Relaxed surfaces of ScNiGe3 (Cmmm)

Miller indices refer to the conventional cell with roughly a = 4.0 Å, b = 21.2 Å, c = 4.0 Å. A slab's termination, or an adsorbate's site, needn't be the most stable one. Unless it was free, the lattice is the bulk crystal's, which may come from another functional.

A (131) slab (18 Ge, 6 Ni and 6 Sc atoms), relaxed in RPBE with the first 10 atoms held:
30
Lattice="5.7377 0 0 -1.3626 11.6203 0 0 0 21.1656" pbc="T T F"
Ge 1.458 9.384 10.115
Ge 4.327 9.394 10.119
Ni 4.279 1.728 10.151
Ge 0 5.663 10.175
Sc 1.41 2.868 10.605
Sc 2.869 6.628 10.56
Ge 5.69 0.102 11.047
Ge 4.279 3.833 10.99
Ni 0 7.768 11.015
Ge 2.821 0.112 11.051
Ge 1.307 10.352 7.538
Ge 3.219 6.543 7.638
Ge 4.481 10.381 7.591
Ni 1.382 2.843 7.916
Ge 1.238 5.081 7.934
Ge 5.501 1.258 8.028
Ge 2.957 1.213 8.086
Sc 0.078 7.723 8.147
Sc 4.158 3.898 8.169
Ni 2.903 8.758 8.233
Ni 1.376 0.738 12.932
Sc 4.202 1.773 13.019
Sc 0.121 5.598 12.997
Ge 4.516 8.238 13.138
Ge 1.322 8.283 13.079
Ge 3.041 4.415 13.231
Ni 2.897 6.653 13.25
Ge 1.06 2.953 13.527
Ge 4.173 10.735 13.574
Ge 1.61 10.765 13.628

A (131) slab with H added as an adsorbate (18 Ge, 1 H, 6 Ni and 6 Sc atoms), relaxed in RPBE with the first 16 atoms held:
31
Lattice="5.7377 0 0 -1.3626 11.6203 0 0 0 21.1656" pbc="T T F"
Ge 1.307 10.352 6.288
Ge 4.481 10.381 6.341
Ge 3.219 6.543 6.388
Ni 1.382 2.843 6.666
Ge 1.238 5.081 6.684
Ge 2.957 1.213 6.836
Ge 5.501 1.258 6.778
Sc 4.158 3.898 6.919
Sc 0.078 7.723 6.897
Ni 2.903 8.758 6.983
Ni 4.279 1.728 8.901
Ge 0 5.663 8.925
Ge 1.458 9.384 8.865
Ge 4.327 9.394 8.869
Sc 2.869 6.628 9.31
Sc 1.41 2.868 9.355
Ge 0.124 0.177 9.6
Ge 4.147 3.887 9.739
Ge 2.797 0.121 9.79
Ni 0.017 7.794 9.813
Ge 1.421 8.489 11.632
Ni 1.349 0.745 11.677
Sc 4.234 1.797 11.705
Sc 0.087 5.568 11.777
Ge 4.421 8.196 11.827
Ge 3.075 4.433 12.07
Ge 4.104 10.717 12.105
Ni 2.701 6.685 12.211
Ge 1.079 2.956 12.274
Ge 1.565 10.867 12.55
H 1.378 6.632 13.055

A (131) slab with H added as an adsorbate (18 Ge, 1 H, 6 Ni and 6 Sc atoms), relaxed in RPBE with the first 16 atoms held:
31
Lattice="5.7377 0 0 -1.3626 11.6203 0 0 0 21.1656" pbc="T T F"
Ge 1.307 10.352 6.288
Ge 4.481 10.381 6.341
Ge 3.219 6.543 6.388
Ni 1.382 2.843 6.666
Ge 1.238 5.081 6.684
Ge 2.957 1.213 6.836
Ge 5.501 1.258 6.778
Sc 4.158 3.898 6.919
Sc 0.078 7.723 6.897
Ni 2.903 8.758 6.983
Ni 4.279 1.728 8.901
Ge 0 5.663 8.925
Ge 1.458 9.384 8.865
Ge 4.327 9.394 8.869
Sc 2.869 6.628 9.31
Sc 1.41 2.868 9.355
Ge 2.666 0.19 9.595
Ge 0.041 0.132 9.712
Ge 4.143 3.873 9.762
Ni 0.033 7.802 9.775
Ni 1.493 0.669 11.678
Sc 4.218 1.735 11.703
Sc 0.167 5.569 11.736
Ge 1.372 8.275 11.802
Ge 4.532 8.217 11.864
Ni 2.92 6.609 12.007
Ge 3.096 4.364 12.126
Ge 4.209 10.724 12.21
Ge 1.101 2.868 12.268
Ge 1.62 10.692 12.599
H 1.594 10.533 14.163

A (131) slab (18 Ge, 6 Ni and 6 Sc atoms), relaxed in RPBE with the first 16 atoms held:
30
Lattice="5.7377 0 0 -1.3626 11.6203 0 0 0 21.1656" pbc="T T F"
Ge 1.307 10.352 6.288
Ge 4.481 10.381 6.341
Ge 3.219 6.543 6.388
Ni 1.382 2.843 6.666
Ge 1.238 5.081 6.684
Ge 2.957 1.213 6.836
Ge 5.501 1.258 6.778
Sc 4.158 3.898 6.919
Sc 0.078 7.723 6.897
Ni 2.903 8.758 6.983
Ni 4.279 1.728 8.901
Ge 0 5.663 8.925
Ge 1.458 9.384 8.865
Ge 4.327 9.394 8.869
Sc 2.869 6.628 9.31
Sc 1.41 2.868 9.355
Ge 0.11 0.17 9.611
Ge 2.771 0.128 9.737
Ge 4.154 3.868 9.772
Ni 0.031 7.802 9.769
Ni 1.344 0.724 11.685
Sc 4.189 1.731 11.714
Sc 0.107 5.587 11.742
Ge 4.476 8.221 11.831
Ge 1.309 8.275 11.838
Ni 2.868 6.629 12.024
Ge 3.031 4.386 12.085
Ge 4.114 10.712 12.129
Ge 1.022 2.932 12.265
Ge 1.572 10.762 12.371
